Relaxed structures: Ba4N2FBr

In Ba4N2FBr, every Br atom was replaced by Cl or I. Each began in the structure of Ba4N2FBr, and the atoms and the lattice relaxed within its symmetry.

Ba4N2FBr (R-3m), relaxed in r2SCAN+SOC (our DFT code):
{"group": "R-3m", "cell": {"a": 4.067, "c": 43.587}, "sites": [["Ba", "6c", 0, 0, 0.1259], ["Ba", "6c", 0, 0, 0.3912], ["Br", "3a", 0, 0, 0], ["F", "3b", 0, 0, 0.5], ["N", "6c", 0, 0, 0.2414]]}

Ba4N2FBr (R-3m), relaxed in r2SCAN-L (VASP):
{"group": "R-3m", "cell": {"a": 4.059, "c": 43.4}, "sites": [["Ba", "6c", 0, 0, 0.126], ["Ba", "6c", 0, 0, 0.3911], ["Br", "3a", 0, 0, 0], ["F", "3b", 0, 0, 0.5], ["N", "6c", 0, 0, 0.2415]]}

Ba4N2FBr (R-3m), relaxed in PBEsol0 (our DFT code):
{"group": "R-3m", "cell": {"a": 4.009, "c": 43.162}, "sites": [["Ba", "6c", 0, 0, 0.1256], ["Ba", "6c", 0, 0, 0.391], ["Br", "3a", 0, 0, 0], ["F", "3b", 0, 0, 0.5], ["N", "6c", 0, 0, 0.2417]]}

Ba4N2FBr (R-3m), relaxed in LDA (SIESTA):
{"group": "R-3m", "cell": {"a": 3.972, "c": 42.553}, "sites": [["Ba", "6c", 0, 0, 0.1268], ["Ba", "6c", 0, 0, 0.3907], ["Br", "3a", 0, 0, 0], ["F", "3b", 0, 0, 0.5], ["N", "6c", 0, 0, 0.2413]]}

Ba4N2FCl (R-3m), relaxed in PBEsol (our DFT code):
{"group": "R-3m", "cell": {"a": 3.996, "c": 42.418}, "sites": [["Ba", "6c", 0, 0, 0.1247], ["Ba", "6c", 0, 0, 0.3882], ["Cl", "3a", 0, 0, 0], ["F", "3b", 0, 0, 0.5], ["N", "6c", 0, 0, 0.2436]]}

Ba4N2FCl (R-3m), relaxed in r2SCAN-L (VASP):
{"group": "R-3m", "cell": {"a": 4.04, "c": 42.523}, "sites": [["Ba", "6c", 0, 0, 0.1249], ["Ba", "6c", 0, 0, 0.3883], ["Cl", "3a", 0, 0, 0], ["F", "3b", 0, 0, 0.5], ["N", "6c", 0, 0, 0.2434]]}

Ba4N2FCl (R-3m), relaxed in PBEsol0 (our DFT code):
{"group": "R-3m", "cell": {"a": 3.993, "c": 42.323}, "sites": [["Ba", "6c", 0, 0, 0.1246], ["Ba", "6c", 0, 0, 0.3884], ["Cl", "3a", 0, 0, 0], ["F", "3b", 0, 0, 0.5], ["N", "6c", 0, 0, 0.2435]]}

Ba4N2FCl (R-3m), relaxed in HSE06 (our DFT code):
{"group": "R-3m", "cell": {"a": 4.04, "c": 42.951}, "sites": [["Ba", "6c", 0, 0, 0.124], ["Ba", "6c", 0, 0, 0.3885], ["Cl", "3a", 0, 0, 0], ["F", "3b", 0, 0, 0.5], ["N", "6c", 0, 0, 0.2438]]}

Ba4N2FCl (R-3m), relaxed in LDA (SIESTA):
{"group": "R-3m", "cell": {"a": 3.961, "c": 41.643}, "sites": [["Ba", "6c", 0, 0, 0.1258], ["Ba", "6c", 0, 0, 0.388], ["Cl", "3a", 0, 0, 0], ["F", "3b", 0, 0, 0.5], ["N", "6c", 0, 0, 0.2432]]}

Ba4N2FI (R-3m), relaxed in PBEsol (our DFT code):
{"group": "R-3m", "cell": {"a": 4.041, "c": 44.432}, "sites": [["Ba", "6c", 0, 0, 0.1272], ["Ba", "6c", 0, 0, 0.3945], ["F", "3b", 0, 0, 0.5], ["I", "3a", 0, 0, 0], ["N", "6c", 0, 0, 0.2392]]}

Ba4N2FI (R-3m), relaxed in r2SCAN+SOC (our DFT code):
{"group": "R-3m", "cell": {"a": 4.105, "c": 44.752}, "sites": [["Ba", "6c", 0, 0, 0.1275], ["Ba", "6c", 0, 0, 0.395], ["F", "3b", 0, 0, 0.5], ["I", "3a", 0, 0, 0], ["N", "6c", 0, 0, 0.2387]]}

Ba4N2FI (R-3m), relaxed in r2SCAN-L (VASP):
{"group": "R-3m", "cell": {"a": 4.096, "c": 44.573}, "sites": [["Ba", "6c", 0, 0, 0.1275], ["Ba", "6c", 0, 0, 0.3949], ["F", "3b", 0, 0, 0.5], ["I", "3a", 0, 0, 0], ["N", "6c", 0, 0, 0.2388]]}

Ba4N2FI (R-3m), relaxed in PBEsol0 (our DFT code):
{"group": "R-3m", "cell": {"a": 4.042, "c": 44.33}, "sites": [["Ba", "6c", 0, 0, 0.1271], ["Ba", "6c", 0, 0, 0.3948], ["F", "3b", 0, 0, 0.5], ["I", "3a", 0, 0, 0], ["N", "6c", 0, 0, 0.2391]]}

Ba4N2FI (R-3m), relaxed in HSE06 (our DFT code):
{"group": "R-3m", "cell": {"a": 4.09, "c": 45.0}, "sites": [["Ba", "6c", 0, 0, 0.1265], ["Ba", "6c", 0, 0, 0.3947], ["F", "3b", 0, 0, 0.5], ["I", "3a", 0, 0, 0], ["N", "6c", 0, 0, 0.2394]]}

Ba4N2FI (R-3m), relaxed in LDA (SIESTA):
{"group": "R-3m", "cell": {"a": 4.001, "c": 43.745}, "sites": [["Ba", "6c", 0, 0, 0.1283], ["Ba", "6c", 0, 0, 0.3945], ["F", "3b", 0, 0, 0.5], ["I", "3a", 0, 0, 0], ["N", "6c", 0, 0, 0.2386]]}

Ba4N2FI (R-3m), held on the lattice of Ba4N2FBr, relaxed in r2SCAN (our DFT code):
{"group": "R-3m", "cell": {"a": 4.066, "c": 43.601}, "sites": [["Ba", "6c", 0, 0, 0.1283], ["Ba", "6c", 0, 0, 0.3949], ["F", "3b", 0, 0, 0.5], ["I", "3a", 0, 0, 0], ["N", "6c", 0, 0, 0.2383]]}

Ba4N2FI (R-3m), held on the lattice of Ba4N2FBr, relaxed in PBEsol (our DFT code):
{"group": "R-3m", "cell": {"a": 4.01, "c": 43.27}, "sites": [["Ba", "6c", 0, 0, 0.128], ["Ba", "6c", 0, 0, 0.3944], ["F", "3b", 0, 0, 0.5], ["I", "3a", 0, 0, 0], ["N", "6c", 0, 0, 0.2387]]}

Ba4N2FI (R-3m), held on the lattice of Ba4N2FBr, relaxed in r2SCAN-L (VASP):
{"group": "R-3m", "cell": {"a": 4.058, "c": 43.41}, "sites": [["Ba", "6c", 0, 0, 0.1284], ["Ba", "6c", 0, 0, 0.3948], ["F", "3b", 0, 0, 0.5], ["I", "3a", 0, 0, 0], ["N", "6c", 0, 0, 0.2384]]}

Ba4N2FI (R-3m), held on the lattice of Ba4N2FBr, relaxed in PBEsol0 (our DFT code):
{"group": "R-3m", "cell": {"a": 4.01, "c": 43.154}, "sites": [["Ba", "6c", 0, 0, 0.128], ["Ba", "6c", 0, 0, 0.3947], ["F", "3b", 0, 0, 0.5], ["I", "3a", 0, 0, 0], ["N", "6c", 0, 0, 0.2386]]}

Ba4N2FI (R-3m), held on the lattice of Ba4N2FBr, relaxed in HSE06 (our DFT code):
{"group": "R-3m", "cell": {"a": 4.057, "c": 43.802}, "sites": [["Ba", "6c", 0, 0, 0.1273], ["Ba", "6c", 0, 0, 0.3947], ["F", "3b", 0, 0, 0.5], ["I", "3a", 0, 0, 0], ["N", "6c", 0, 0, 0.239]]}

Ba4N2FI (R-3m), held on the lattice of Ba4N2FBr, relaxed in LDA (SIESTA):
{"group": "R-3m", "cell": {"a": 3.971, "c": 42.557}, "sites": [["Ba", "6c", 0, 0, 0.1292], ["Ba", "6c", 0, 0, 0.3945], ["F", "3b", 0, 0, 0.5], ["I", "3a", 0, 0, 0], ["N", "6c", 0, 0, 0.2382]]}
